Relaxed point defects in MgHfN2 (I41/amd)

Each is one defect in a periodic cell, named by the atoms that it adds and removes. Nearby atoms may have rearranged, and its site needn't be the most stable one. Unless it was free, the lattice is the bulk crystal's, which may come from another functional.

Ga in place of one Hf atom (GaHf19Mg20N40, charge +1), loosely relaxed in r2SCAN:
80
Lattice="-8.8368 4.4184 0 -4.4184 -8.8368 0 4.4184 0 9.1421" pbc="T T T"
Hf -10.895 -3.311 1
N -11.002 -1.081 1.003
N -6.609 -1.112 1.041
N -6.58 3.282 1.008
N -6.573 -5.553 1.07
Mg -8.822 -5.529 1.141
Hf -6.552 -3.312 1.098
Hf -2.182 -3.326 1.137
Mg -8.81 -1.092 1.13
Mg -4.413 -1.113 1.147
N -2.16 -1.072 1.07
Hf -6.653 1.114 1.135
N -4.403 -3.306 1.244
N -8.817 1.108 1.234
N -4.369 1.097 1.232
Hf -2.318 1.1 1.204
Mg -4.364 -5.557 1.273
N -8.797 -3.324 1.251
Mg 0.047 -1.075 1.258
N -4.064 -7.741 1.692
N -2.703 -7.735 3.014
N -6.637 -3.306 3.342
N -2.217 -3.33 3.32
N -6.628 1.098 3.315
Mg -2.274 -5.566 3.376
Mg -6.6 -5.548 3.446
Hf -8.657 -3.317 3.407
Hf -4.377 -3.332 3.444
Hf -0.02 -3.296 3.434
Mg -6.61 -1.092 3.425
Mg -2.206 -1.105 3.444
N -2.233 1.107 3.371
Mg -6.697 3.344 3.368
N -8.88 -5.494 3.498
N -4.457 -5.453 3.546
N -8.877 -1.149 3.499
N -4.422 -1.097 3.524
Hf -4.445 1.095 3.473
Ga -4.632 -7.755 3.644
N -0.044 -1.176 3.551
N -8.88 -3.32 5.575
N -4.408 -3.303 5.637
N -0.003 -3.334 5.622
N -4.44 1.119 5.618
Hf -4.412 -5.546 5.682
Hf -0.02 -5.517 5.676
Mg -6.605 -3.316 5.727
Mg -2.203 -3.325 5.715
Hf -4.414 -1.116 5.712
Hf 0 -1.098 5.693
Mg -6.641 1.115 5.705
Mg -2.229 1.102 5.725
N -0.014 1.1 5.656
Hf -4.446 3.317 5.687
Mg -2.253 -7.738 5.844
N -2.216 -5.563 5.8
N -6.64 -5.526 5.79
N -6.636 -1.107 5.788
N -2.212 -1.11 5.813
N 2.197 -1.076 5.807
Mg -8.814 -3.316 7.804
N 0.01 -5.551 7.882
N -4.399 -5.529 7.897
Mg -4.377 -3.326 7.911
N -4.41 -1.106 7.892
N 0.016 -1.102 7.908
N -4.41 3.338 7.887
Hf -6.63 -5.558 7.971
Hf -2.187 -5.545 8.017
N -6.643 -3.32 8.038
Mg 0.014 -3.318 7.972
Hf -6.641 -1.07 7.969
Hf -2.204 -1.092 7.99
Hf 2.223 -1.102 8.026
Mg -4.419 1.11 7.989
Mg -0.007 1.099 7.988
N -2.155 -7.736 8.136
N -2.189 -3.33 8.097
N 2.213 -3.305 8.088
N -2.21 1.097 8.082

Ga in place of one Hf atom (GaHf39Mg40N80, charge -1), relaxed in r2SCAN:
160
Lattice="8.8368 4.4184 -9.1421 4.4184 -8.8368 -9.1421 -4.4184 8.8368 -9.1421" pbc="T T T"
N 6.611 5.523 -24.071
Mg 6.647 3.333 -23.997
N 8.837 3.297 -23.923
N 8.838 1.101 -21.813
Hf 8.837 3.359 -21.757
Mg 6.639 5.522 -21.771
Mg 6.632 1.108 -21.714
Hf 4.417 3.314 -21.713
N 6.628 3.317 -21.625
N 6.628 7.728 -21.624
N 8.839 -1.106 -19.521
N 4.417 3.313 -19.523
N 8.837 3.32 -19.538
N 4.419 7.731 -19.527
Hf 6.628 -1.105 -19.427
Hf 11.049 -1.113 -19.417
Mg 4.413 1.105 -19.412
Mg 8.838 1.11 -19.442
Hf 2.205 3.305 -19.416
Hf 6.636 3.317 -19.438
Mg 4.42 5.521 -19.433
Hf 6.636 7.728 -19.437
Mg 4.421 9.943 -19.42
N 2.204 1.105 -19.314
N 6.63 1.107 -19.332
N 6.63 5.523 -19.329
N 2.206 -1.104 -17.23
N 6.628 -1.105 -17.24
N 11.049 -1.105 -17.23
N 2.205 3.313 -17.23
N 6.63 3.314 -17.243
N 2.209 7.732 -17.24
N 6.63 7.73 -17.244
Hf 11.091 -3.313 -17.097
Mg 4.415 -1.1 -17.14
Mg 8.841 -1.109 -17.14
Hf 2.165 1.104 -17.097
Hf 6.623 1.106 -17.139
Mg 4.416 3.309 -17.141
Mg 8.837 3.313 -17.142
Hf 2.207 5.522 -17.138
Hf 6.627 5.521 -17.144
Mg 4.42 7.731 -17.14
Mg 4.419 12.162 -17.083
N 8.833 -3.315 -17.04
N 0 1.105 -17.025
N 4.422 1.105 -17.04
N 8.838 1.105 -17.044
N 4.418 5.521 -17.046
N 4.419 9.934 -17.048
N 2.212 -3.319 -14.954
N 6.625 -3.315 -14.952
N 6.63 1.107 -14.953
N 2.211 5.527 -14.954
N 6.629 5.524 -14.954
N 2.208 9.938 -14.954
Hf 4.417 -3.308 -14.857
Hf 8.853 -3.315 -14.859
Mg 2.19 -1.085 -14.856
Mg 6.627 -1.105 -14.855
Mg 11.065 -1.124 -14.856
Ga -0.002 1.108 -14.856
N 2.226 1.105 -14.929
Hf 4.402 1.106 -14.86
Hf 8.839 1.099 -14.857
Mg 2.191 3.295 -14.856
Mg 6.628 3.312 -14.855
Hf -0.001 5.505 -14.853
Hf 4.414 5.521 -14.855
Mg 2.209 7.732 -14.856
Mg 6.627 7.732 -14.856
Hf 4.42 9.959 -14.853
N 8.833 -5.526 -14.756
N 4.422 -1.107 -14.758
N 8.833 -1.102 -14.757
N 0 3.33 -14.782
N 4.422 3.317 -14.756
N 8.837 3.315 -14.756
N -0.001 7.734 -14.758
N 4.42 7.73 -14.758
N 4.417 -3.313 -12.666
N 8.83 -3.315 -12.664
N 0 1.105 -12.688
N 4.425 1.106 -12.665
N 8.839 1.104 -12.666
N 0 5.526 -12.671
N 4.419 5.522 -12.668
N 0 9.942 -12.668
Hf 4.417 -5.521 -12.568
Mg 2.204 -3.311 -12.57
Mg 6.627 -3.315 -12.57
Hf 4.418 -1.101 -12.572
Hf 8.838 -1.108 -12.572
Mg 2.198 1.106 -12.631
Mg 6.629 1.106 -12.571
Hf 0.001 3.269 -12.613
Hf 4.421 3.314 -12.57
Hf 8.838 3.312 -12.568
Mg -2.204 5.52 -12.57
Mg 2.206 5.519 -12.572
Mg 6.627 5.523 -12.569
Hf -0.001 7.727 -12.573
Hf 4.42 7.738 -12.573
N 6.626 -5.525 -12.469
N 2.208 -1.101 -12.483
N 6.628 -1.105 -12.472
N 2.209 3.31 -12.482
N 6.63 3.316 -12.469
N 2.209 7.732 -12.472
N 6.628 7.73 -12.469
N 4.418 -5.524 -10.382
N 4.418 -1.103 -10.385
N 0 3.309 -10.396
N 4.419 3.315 -10.381
N 8.837 3.316 -10.382
N -0.002 7.734 -10.378
Mg 4.418 -7.732 -10.279
Mg 4.417 -3.315 -10.278
Hf 2.2 -1.1 -10.295
Hf 6.627 -1.105 -10.284
Mg 0 1.105 -10.289
Mg 4.417 1.107 -10.291
Hf 2.201 3.31 -10.295
Hf 6.631 3.322 -10.274
Mg 0 5.518 -10.299
Mg 4.424 5.522 -10.27
Hf -2.212 7.741 -10.274
N 2.208 -3.312 -10.188
N 6.627 -3.314 -10.184
N 2.208 1.105 -10.186
N 6.629 1.105 -10.184
N -2.207 5.522 -10.188
N 2.208 5.521 -10.189
N 6.633 5.523 -10.172
N 2.207 -1.103 -8.101
N 2.207 3.314 -8.101
N 6.631 3.315 -8.088
Hf 2.21 -3.311 -7.999
Mg 4.417 -1.104 -7.998
Hf 2.211 1.106 -8.001
Hf 6.631 1.106 -7.996
Mg 0 3.314 -7.999
Mg 4.422 3.319 -7.998
Hf -2.209 5.521 -7.999
Hf 2.214 5.522 -7.997
Mg 4.418 -5.534 -7.942
N 4.417 -3.307 -7.906
N 0 1.104 -7.902
N 4.419 1.106 -7.904
N -0.001 5.522 -7.902
N 2.208 -3.309 -5.812
N 2.208 1.104 -5.812
Mg 2.21 -1.105 -5.714
Hf 0 1.105 -5.713
Hf 4.423 1.106 -5.712
Mg 2.209 3.315 -5.713
N 0.001 3.313 -5.614
N 0 1.105 -3.525
Mg 2.21 1.105 -3.427
N 2.209 -1.103 -3.327
